Relaxed surfaces of Ti3ZnGa6Al2 (P4/mmm)

Miller indices refer to the conventional cell with roughly a = 3.9 Å, c = 11.7 Å. A slab's termination, or an adsorbate's site, needn't be the most stable one. Unless it was free, the lattice is the bulk crystal's, which may come from another functional.

A (113) slab (8 Al, 24 Ga, 12 Ti and 4 Zn atoms), relaxed in RPBE:
48
Lattice="5.6965 0 0 2.8483 14.6347 0 0 0 21.6772" pbc="T T F"
Ga 1.428 0.766 7.086
Ga 4.269 0.766 7.086
Ga 1.417 5.679 7.115
Ga 4.279 5.679 7.115
Ga 4.267 10.584 7.111
Ga 7.126 10.584 7.111
Zn 2.848 12.99 7.081
Al 2.848 3.204 7.187
Al 5.697 8.114 7.205
Ti 5.697 3.235 7.515
Ti 2.848 8.108 7.534
Ti 5.697 13 7.479
Al 5.697 1.501 9.599
Ga 1.432 4.007 9.643
Ga 4.264 4.007 9.643
Al 2.848 6.409 9.639
Zn 5.697 11.276 9.584
Ga 4.259 13.737 9.602
Ga 7.134 13.737 9.602
Ga 4.284 8.912 9.664
Ga 7.109 8.912 9.664
Ti 2.848 1.553 9.796
Ti 5.697 6.441 9.814
Ti 2.848 11.312 9.786
Ti 2.848 4.766 11.882
Ti 5.697 9.642 11.892
Ti 2.848 14.513 11.863
Ga 1.432 2.313 12.034
Ga 4.264 2.313 12.034
Ga 4.261 12.042 12.013
Ga 7.132 12.042 12.013
Al 5.697 14.545 12.038
Al 5.697 4.819 12.078
Ga 1.411 7.218 12.075
Ga 4.286 7.218 12.075
Zn 2.848 9.678 12.093
Ti 5.697 12.846 14.143
Ti 5.697 3.084 14.162
Ti 2.848 7.954 14.198
Al 2.848 3.115 14.49
Al 2.848 12.841 14.472
Ga 1.417 0.64 14.562
Ga 4.279 0.64 14.562
Ga 1.428 5.554 14.591
Ga 4.269 5.554 14.591
Zn 5.697 7.964 14.597
Ga 4.277 10.37 14.566
Ga 7.116 10.37 14.566

A (113) slab with H added as an adsorbate (16 Al, 48 Ga, 1 H, 24 Ti and 8 Zn atoms), relaxed in RPBE with the first 48 atoms held:
97
Lattice="11.393 0 0 2.8483 14.6347 0 0 0 21.6772" pbc="T T F"
Ga 1.428 0.766 5.836
Ga 4.269 0.766 5.836
Ga 7.124 0.766 5.836
Ga 9.965 0.766 5.836
Zn 2.848 12.99 5.831
Zn 8.545 12.99 5.831
Al 2.848 3.204 5.937
Al 8.545 3.204 5.937
Ga 1.417 5.679 5.865
Ga 4.279 5.679 5.865
Ga 7.114 5.679 5.865
Ga 9.976 5.679 5.865
Ga 4.267 10.584 5.861
Ga 7.126 10.584 5.861
Ga 9.964 10.584 5.861
Ga 12.822 10.584 5.861
Al 5.697 8.114 5.955
Al 11.393 8.114 5.955
Ti 5.697 13 6.229
Ti 11.393 13 6.229
Ti 5.697 3.235 6.265
Ti 11.393 3.235 6.265
Ti 2.848 8.108 6.284
Ti 8.545 8.108 6.284
Al 5.697 1.501 8.349
Al 11.393 1.501 8.349
Zn 5.697 11.276 8.334
Zn 11.393 11.276 8.334
Ga 1.432 4.007 8.393
Ga 4.264 4.007 8.393
Ga 7.129 4.007 8.393
Ga 9.961 4.007 8.393
Al 2.848 6.409 8.389
Al 8.545 6.409 8.389
Ga 4.284 8.912 8.414
Ga 7.109 8.912 8.414
Ga 9.98 8.912 8.414
Ga 12.806 8.912 8.414
Ga 4.259 13.737 8.352
Ga 7.134 13.737 8.352
Ga 9.956 13.737 8.352
Ga 12.83 13.737 8.352
Ti 2.848 1.553 8.546
Ti 8.545 1.553 8.546
Ti 2.848 11.312 8.536
Ti 8.545 11.312 8.536
Ti 5.697 6.441 8.564
Ti 11.393 6.441 8.564
Ti 2.846 4.761 10.63
Ti 8.543 4.772 10.634
Ti 11.384 9.643 10.642
Ti 2.843 14.521 10.613
Ti 8.543 14.509 10.613
Ti 5.685 9.648 10.658
Ga 4.265 12.073 10.713
Ga 1.428 2.317 10.777
Ga 4.264 2.309 10.774
Ga 7.129 2.313 10.778
Ga 9.96 2.318 10.775
Al 5.698 4.808 10.823
Al 11.393 4.823 10.829
Ga 1.434 7.227 10.826
Ga 4.298 7.207 10.841
Ga 7.119 7.218 10.796
Ga 9.989 7.218 10.823
Zn 2.836 9.67 10.84
Zn 8.538 9.674 10.837
Ga 7.131 12.042 10.759
Ga 9.953 12.042 10.756
Ga 12.829 12.04 10.769
Al 5.693 14.55 10.785
Al 11.388 14.544 10.786
Ti 5.692 3.064 12.905
Ti 11.387 3.087 12.907
Ti 8.539 7.943 12.942
Ti 5.677 12.84 12.886
Ti 11.373 12.842 12.893
Ti 2.89 7.961 12.997
Al 2.841 3.093 13.232
Al 8.545 3.107 13.244
Ga 4.234 10.496 13.174
Al 8.528 12.827 13.224
Al 2.806 12.883 13.224
Ga 1.404 0.644 13.321
Ga 4.27 0.635 13.311
Ga 7.097 0.632 13.315
Ga 9.959 0.654 13.313
Ga 4.252 5.481 13.33
Ga 7.131 5.508 13.341
Ga 1.434 5.558 13.334
Zn 5.801 7.866 13.317
Zn 11.401 7.962 13.347
Ga 7.094 10.352 13.306
Ga 9.959 10.37 13.312
Ga 9.963 5.552 13.355
Ga 12.782 10.384 13.351
H 4.328 8.657 14.053

A (113) slab with H added as an adsorbate (16 Al, 48 Ga, 1 H, 24 Ti and 8 Zn atoms), relaxed in RPBE with the first 48 atoms held:
97
Lattice="11.393 0 0 2.8483 14.6347 0 0 0 21.6772" pbc="T T F"
Ga 1.428 0.766 5.836
Ga 4.269 0.766 5.836
Ga 7.124 0.766 5.836
Ga 9.965 0.766 5.836
Zn 2.848 12.99 5.831
Zn 8.545 12.99 5.831
Al 2.848 3.204 5.937
Al 8.545 3.204 5.937
Ga 1.417 5.679 5.865
Ga 4.279 5.679 5.865
Ga 7.114 5.679 5.865
Ga 9.976 5.679 5.865
Ga 4.267 10.584 5.861
Ga 7.126 10.584 5.861
Ga 9.964 10.584 5.861
Ga 12.822 10.584 5.861
Al 5.697 8.114 5.955
Al 11.393 8.114 5.955
Ti 5.697 13 6.229
Ti 11.393 13 6.229
Ti 5.697 3.235 6.265
Ti 11.393 3.235 6.265
Ti 2.848 8.108 6.284
Ti 8.545 8.108 6.284
Al 5.697 1.501 8.349
Al 11.393 1.501 8.349
Zn 5.697 11.276 8.334
Zn 11.393 11.276 8.334
Ga 1.432 4.007 8.393
Ga 4.264 4.007 8.393
Ga 7.129 4.007 8.393
Ga 9.961 4.007 8.393
Al 2.848 6.409 8.389
Al 8.545 6.409 8.389
Ga 4.284 8.912 8.414
Ga 7.109 8.912 8.414
Ga 9.98 8.912 8.414
Ga 12.806 8.912 8.414
Ga 4.259 13.737 8.352
Ga 7.134 13.737 8.352
Ga 9.956 13.737 8.352
Ga 12.83 13.737 8.352
Ti 2.848 1.553 8.546
Ti 8.545 1.553 8.546
Ti 2.848 11.312 8.536
Ti 8.545 11.312 8.536
Ti 5.697 6.441 8.564
Ti 11.393 6.441 8.564
Ti 8.541 4.771 10.633
Ti 5.695 9.636 10.641
Ti 11.388 9.65 10.639
Ti 2.843 14.503 10.61
Ti 8.545 14.513 10.619
Ga 4.291 2.311 10.747
Ti 2.829 4.762 10.663
Ga 1.436 2.306 10.791
Ga 7.137 2.318 10.783
Ga 9.973 2.319 10.793
Al 5.691 4.82 10.829
Al 11.381 4.811 10.822
Ga 1.411 7.245 10.788
Ga 4.281 7.214 10.827
Ga 7.106 7.216 10.82
Ga 9.983 7.217 10.832
Zn 2.844 9.679 10.835
Zn 8.54 9.674 10.837
Ga 4.261 12.033 10.752
Ga 7.131 12.04 10.756
Ga 9.956 12.045 10.756
Ga 12.825 12.042 10.758
Al 5.698 14.535 10.778
Al 11.392 14.549 10.784
Ti 5.699 3.078 12.909
Ti 2.839 7.969 12.944
Ti 8.53 7.955 12.947
Ti 5.694 12.831 12.883
Ti 11.388 12.854 12.887
Ti 11.438 3.099 12.951
Al 2.914 3.069 13.158
Ga 1.382 5.696 13.219
Al 2.842 12.824 13.209
Al 8.542 12.842 13.219
Ga 1.407 0.578 13.275
Ga 4.272 0.626 13.312
Ga 7.115 0.646 13.32
Ga 9.986 0.655 13.315
Al 8.559 3.125 13.253
Ga 7.114 5.554 13.344
Zn 5.69 7.956 13.339
Ga 4.271 10.374 13.309
Ga 7.104 10.369 13.318
Ga 9.959 10.388 13.317
Ga 12.802 10.384 13.327
Ga 4.246 5.551 13.356
Ga 9.943 5.568 13.381
Zn 11.349 8.024 13.351
H 1.505 3.577 14.122

A (113) slab with H added as an adsorbate (16 Al, 48 Ga, 1 H, 24 Ti and 8 Zn atoms), relaxed in RPBE with the first 48 atoms held:
97
Lattice="11.393 0 0 2.8483 14.6347 0 0 0 21.6772" pbc="T T F"
Ga 1.428 0.766 5.836
Ga 4.269 0.766 5.836
Ga 7.124 0.766 5.836
Ga 9.965 0.766 5.836
Zn 2.848 12.99 5.831
Zn 8.545 12.99 5.831
Al 2.848 3.204 5.937
Al 8.545 3.204 5.937
Ga 1.417 5.679 5.865
Ga 4.279 5.679 5.865
Ga 7.114 5.679 5.865
Ga 9.976 5.679 5.865
Ga 4.267 10.584 5.861
Ga 7.126 10.584 5.861
Ga 9.964 10.584 5.861
Ga 12.822 10.584 5.861
Al 5.697 8.114 5.955
Al 11.393 8.114 5.955
Ti 5.697 13 6.229
Ti 11.393 13 6.229
Ti 5.697 3.235 6.265
Ti 11.393 3.235 6.265
Ti 2.848 8.108 6.284
Ti 8.545 8.108 6.284
Al 5.697 1.501 8.349
Al 11.393 1.501 8.349
Zn 5.697 11.276 8.334
Zn 11.393 11.276 8.334
Ga 1.432 4.007 8.393
Ga 4.264 4.007 8.393
Ga 7.129 4.007 8.393
Ga 9.961 4.007 8.393
Al 2.848 6.409 8.389
Al 8.545 6.409 8.389
Ga 4.284 8.912 8.414
Ga 7.109 8.912 8.414
Ga 9.98 8.912 8.414
Ga 12.806 8.912 8.414
Ga 4.259 13.737 8.352
Ga 7.134 13.737 8.352
Ga 9.956 13.737 8.352
Ga 12.83 13.737 8.352
Ti 2.848 1.553 8.546
Ti 8.545 1.553 8.546
Ti 2.848 11.312 8.536
Ti 8.545 11.312 8.536
Ti 5.697 6.441 8.564
Ti 11.393 6.441 8.564
Ti 2.847 4.77 10.629
Ti 8.543 4.769 10.63
Ti 2.839 14.522 10.609
Ti 8.537 14.509 10.63
Ti 11.392 9.642 10.654
Ti 5.697 9.652 10.652
Ga 9.976 12.04 10.738
Ga 1.434 2.314 10.781
Ga 4.264 2.316 10.776
Ga 7.129 2.316 10.779
Ga 9.96 2.319 10.779
Al 5.694 4.819 10.824
Al 11.392 4.817 10.825
Ga 1.409 7.219 10.817
Ga 4.281 7.22 10.816
Ga 7.105 7.215 10.822
Ga 9.981 7.213 10.817
Zn 2.848 9.68 10.839
Zn 8.557 9.658 10.813
Ga 7.15 12.036 10.759
Ga 12.836 12.046 10.761
Ga 4.272 12.054 10.76
Al 5.688 14.538 10.784
Al 11.391 14.549 10.788
Ti 5.7 3.09 12.906
Ti 11.394 3.079 12.908
Ti 2.84 7.946 12.939
Ti 8.548 7.939 12.947
Ti 5.749 12.833 12.91
Ti 11.395 12.847 12.893
Al 2.839 3.127 13.237
Al 8.555 3.124 13.238
Al 2.86 12.837 13.22
Al 8.617 12.929 13.155
Ga 1.42 0.638 13.323
Ga 9.987 0.642 13.31
Ga 4.28 0.698 13.278
Ga 7.131 0.681 13.341
Ga 4.25 5.53 13.343
Ga 7.131 5.539 13.345
Ga 9.967 5.55 13.349
Ga 1.424 5.557 13.34
Zn 11.393 7.963 13.339
Ga 7.047 10.183 13.254
Ga 4.25 10.354 13.299
Ga 9.948 10.383 13.293
Ga 12.797 10.369 13.323
Zn 5.646 7.872 13.371
H 7.185 12.135 13.984

A (113) slab with H added as an adsorbate (16 Al, 48 Ga, 1 H, 24 Ti and 8 Zn atoms), relaxed in RPBE with the first 48 atoms held:
97
Lattice="11.393 0 0 2.8483 14.6347 0 0 0 21.6772" pbc="T T F"
Ga 1.428 0.766 5.836
Ga 4.269 0.766 5.836
Ga 7.124 0.766 5.836
Ga 9.965 0.766 5.836
Zn 2.848 12.99 5.831
Zn 8.545 12.99 5.831
Al 2.848 3.204 5.937
Al 8.545 3.204 5.937
Ga 1.417 5.679 5.865
Ga 4.279 5.679 5.865
Ga 7.114 5.679 5.865
Ga 9.976 5.679 5.865
Ga 4.267 10.584 5.861
Ga 7.126 10.584 5.861
Ga 9.964 10.584 5.861
Ga 12.822 10.584 5.861
Al 5.697 8.114 5.955
Al 11.393 8.114 5.955
Ti 5.697 13 6.229
Ti 11.393 13 6.229
Ti 5.697 3.235 6.265
Ti 11.393 3.235 6.265
Ti 2.848 8.108 6.284
Ti 8.545 8.108 6.284
Al 5.697 1.501 8.349
Al 11.393 1.501 8.349
Zn 5.697 11.276 8.334
Zn 11.393 11.276 8.334
Ga 1.432 4.007 8.393
Ga 4.264 4.007 8.393
Ga 7.129 4.007 8.393
Ga 9.961 4.007 8.393
Al 2.848 6.409 8.389
Al 8.545 6.409 8.389
Ga 4.284 8.912 8.414
Ga 7.109 8.912 8.414
Ga 9.98 8.912 8.414
Ga 12.806 8.912 8.414
Ga 4.259 13.737 8.352
Ga 7.134 13.737 8.352
Ga 9.956 13.737 8.352
Ga 12.83 13.737 8.352
Ti 2.848 1.553 8.546
Ti 8.545 1.553 8.546
Ti 2.848 11.312 8.536
Ti 8.545 11.312 8.536
Ti 5.697 6.441 8.564
Ti 11.393 6.441 8.564
Ti 2.846 4.767 10.63
Ti 8.543 4.771 10.63
Ti 11.393 9.643 10.646
Ti 2.844 14.52 10.611
Ti 8.546 14.521 10.611
Ti 5.697 9.651 10.67
Ga 1.433 2.312 10.783
Ga 4.261 2.314 10.783
Ga 7.129 2.322 10.781
Ga 9.959 2.32 10.779
Al 5.694 4.818 10.828
Al 11.391 4.816 10.825
Ga 1.407 7.215 10.819
Ga 4.284 7.216 10.821
Ga 7.106 7.217 10.82
Ga 9.984 7.216 10.82
Zn 2.824 9.656 10.792
Zn 8.567 9.657 10.793
Ga 4.256 12.047 10.761
Ga 7.135 12.048 10.762
Ga 9.956 12.047 10.759
Ga 12.828 12.047 10.761
Al 5.695 14.534 10.792
Al 11.391 14.551 10.781
Ti 5.691 3.084 12.91
Ti 11.392 3.083 12.909
Ti 2.84 7.957 12.941
Ti 8.547 7.959 12.941
Ti 5.693 12.808 12.922
Ti 11.391 12.86 12.888
Al 2.847 3.119 13.239
Al 8.542 3.13 13.242
Ga 4.176 10.334 13.224
Ga 7.209 10.329 13.219
Al 2.819 12.873 13.207
Al 8.572 12.872 13.21
Ga 1.415 0.639 13.325
Ga 4.272 0.641 13.32
Ga 7.113 0.657 13.313
Ga 9.968 0.659 13.312
Ga 1.424 5.554 13.339
Ga 7.118 5.561 13.343
Ga 9.961 5.556 13.347
Zn 5.694 7.977 13.332
Zn 11.392 7.96 13.343
Ga 9.998 10.391 13.325
Ga 12.78 10.389 13.33
Ga 4.264 5.556 13.351
H 5.708 11.276 14.069

A (113) slab with N added as an adsorbate (16 Al, 48 Ga, 1 N, 24 Ti and 8 Zn atoms), relaxed in RPBE with the first 48 atoms held:
97
Lattice="11.393 0 0 2.8483 14.6347 0 0 0 21.6772" pbc="T T F"
Ga 1.428 0.766 5.836
Ga 4.269 0.766 5.836
Ga 7.124 0.766 5.836
Ga 9.965 0.766 5.836
Zn 2.848 12.99 5.831
Zn 8.545 12.99 5.831
Al 2.848 3.204 5.937
Al 8.545 3.204 5.937
Ga 1.417 5.679 5.865
Ga 4.279 5.679 5.865
Ga 7.114 5.679 5.865
Ga 9.976 5.679 5.865
Ga 4.267 10.584 5.861
Ga 7.126 10.584 5.861
Ga 9.964 10.584 5.861
Ga 12.822 10.584 5.861
Al 5.697 8.114 5.955
Al 11.393 8.114 5.955
Ti 5.697 13 6.229
Ti 11.393 13 6.229
Ti 5.697 3.235 6.265
Ti 11.393 3.235 6.265
Ti 2.848 8.108 6.284
Ti 8.545 8.108 6.284
Al 5.697 1.501 8.349
Al 11.393 1.501 8.349
Zn 5.697 11.276 8.334
Zn 11.393 11.276 8.334
Ga 1.432 4.007 8.393
Ga 4.264 4.007 8.393
Ga 7.129 4.007 8.393
Ga 9.961 4.007 8.393
Al 2.848 6.409 8.389
Al 8.545 6.409 8.389
Ga 4.284 8.912 8.414
Ga 7.109 8.912 8.414
Ga 9.98 8.912 8.414
Ga 12.806 8.912 8.414
Ga 4.259 13.737 8.352
Ga 7.134 13.737 8.352
Ga 9.956 13.737 8.352
Ga 12.83 13.737 8.352
Ti 2.848 1.553 8.546
Ti 8.545 1.553 8.546
Ti 2.848 11.312 8.536
Ti 8.545 11.312 8.536
Ti 5.697 6.441 8.564
Ti 11.393 6.441 8.564
Ti 2.847 4.772 10.627
Ti 8.54 4.767 10.636
Ti 11.386 9.639 10.64
Ti 2.864 14.495 10.646
Ti 8.541 14.518 10.621
Ti 5.693 9.666 10.671
Ga 4.281 12.055 10.715
Ga 1.43 2.323 10.768
Ga 4.257 2.31 10.788
Ga 7.127 2.316 10.786
Ga 9.959 2.309 10.776
Al 5.69 4.817 10.831
Al 11.389 4.819 10.819
Ga 1.41 7.22 10.801
Ga 4.28 7.227 10.83
Ga 7.094 7.213 10.812
Ga 9.974 7.215 10.811
Zn 8.552 9.666 10.811
Ga 9.948 12.043 10.76
Ga 12.835 12.035 10.782
Ga 7.14 12.059 10.757
Al 5.708 14.541 10.778
Al 11.398 14.54 10.8
Zn 2.844 9.687 10.86
Ti 5.69 3.076 12.917
Ti 11.369 3.102 12.898
Ti 8.536 7.926 12.924
Ti 11.353 12.83 12.911
Ti 2.797 7.918 12.952
Ti 5.58 12.788 13.011
Ga 1.403 0.735 13.172
Al 2.845 3.126 13.235
Al 8.53 3.119 13.246
Ga 7.173 10.33 13.174
Ga 7.081 0.633 13.31
Ga 1.401 5.539 13.338
Ga 4.246 5.534 13.348
Ga 9.94 5.54 13.343
Zn 11.353 7.924 13.339
Ga 12.699 10.32 13.312
Ga 9.937 10.365 13.307
Al 8.519 12.841 13.252
Ga 4.26 0.639 13.375
Ga 9.947 0.667 13.358
Ga 7.111 5.545 13.351
Zn 5.698 7.912 13.367
Al 2.667 12.846 13.355
Ga 4.144 10.149 13.477
N 4.225 12.047 14.044

A (113) slab with N added as an adsorbate (16 Al, 48 Ga, 1 N, 24 Ti and 8 Zn atoms), relaxed in RPBE with the first 48 atoms held:
97
Lattice="11.393 0 0 2.8483 14.6347 0 0 0 21.6772" pbc="T T F"
Ga 1.428 0.766 5.836
Ga 4.269 0.766 5.836
Ga 7.124 0.766 5.836
Ga 9.965 0.766 5.836
Zn 2.848 12.99 5.831
Zn 8.545 12.99 5.831
Al 2.848 3.204 5.937
Al 8.545 3.204 5.937
Ga 1.417 5.679 5.865
Ga 4.279 5.679 5.865
Ga 7.114 5.679 5.865
Ga 9.976 5.679 5.865
Ga 4.267 10.584 5.861
Ga 7.126 10.584 5.861
Ga 9.964 10.584 5.861
Ga 12.822 10.584 5.861
Al 5.697 8.114 5.955
Al 11.393 8.114 5.955
Ti 5.697 13 6.229
Ti 11.393 13 6.229
Ti 5.697 3.235 6.265
Ti 11.393 3.235 6.265
Ti 2.848 8.108 6.284
Ti 8.545 8.108 6.284
Al 5.697 1.501 8.349
Al 11.393 1.501 8.349
Zn 5.697 11.276 8.334
Zn 11.393 11.276 8.334
Ga 1.432 4.007 8.393
Ga 4.264 4.007 8.393
Ga 7.129 4.007 8.393
Ga 9.961 4.007 8.393
Al 2.848 6.409 8.389
Al 8.545 6.409 8.389
Ga 4.284 8.912 8.414
Ga 7.109 8.912 8.414
Ga 9.98 8.912 8.414
Ga 12.806 8.912 8.414
Ga 4.259 13.737 8.352
Ga 7.134 13.737 8.352
Ga 9.956 13.737 8.352
Ga 12.83 13.737 8.352
Ti 2.848 1.553 8.546
Ti 8.545 1.553 8.546
Ti 2.848 11.312 8.536
Ti 8.545 11.312 8.536
Ti 5.697 6.441 8.564
Ti 11.393 6.441 8.564
Ti 2.863 4.779 10.639
Ti 8.544 4.774 10.616
Ti 5.698 9.647 10.632
Ti 2.845 14.5 10.594
Ti 8.538 14.528 10.629
Ti 11.393 9.629 10.661
Ga 1.441 2.325 10.845
Ga 4.261 2.32 10.779
Ga 7.143 2.321 10.79
Ga 9.976 2.318 10.802
Al 5.705 4.819 10.813
Ga 1.414 7.217 10.814
Ga 4.287 7.226 10.812
Ga 7.099 7.229 10.808
Ga 9.971 7.218 10.81
Zn 2.848 9.673 10.831
Zn 8.545 9.684 10.831
Ga 4.257 12.025 10.751
Ga 7.135 12.047 10.754
Ga 9.96 12.046 10.758
Ga 12.821 12.04 10.766
Al 5.688 14.532 10.77
Al 11.401 14.559 10.802
Al 11.398 4.813 10.863
Ti 5.7 3.089 12.908
Ti 2.855 7.968 12.945
Ti 8.53 7.975 12.926
Ti 5.687 12.821 12.874
Ti 11.38 12.847 12.9
Ti 11.492 3.148 13.092
Ga 1.404 0.543 13.224
Al 2.832 12.822 13.202
Al 8.538 12.84 13.225
Ga 4.261 0.632 13.311
Ga 7.108 0.65 13.321
Al 8.547 3.127 13.262
Ga 4.321 5.594 13.29
Ga 7.126 5.566 13.32
Ga 9.882 5.584 13.285
Zn 5.704 7.979 13.333
Zn 11.354 7.975 13.32
Ga 4.275 10.378 13.311
Ga 7.105 10.371 13.311
Ga 9.965 10.384 13.319
Ga 12.802 10.375 13.324
Ga 9.971 0.644 13.358
Al 2.97 3.092 13.39
Ga 1.497 5.741 13.57
N 1.437 3.859 14.171
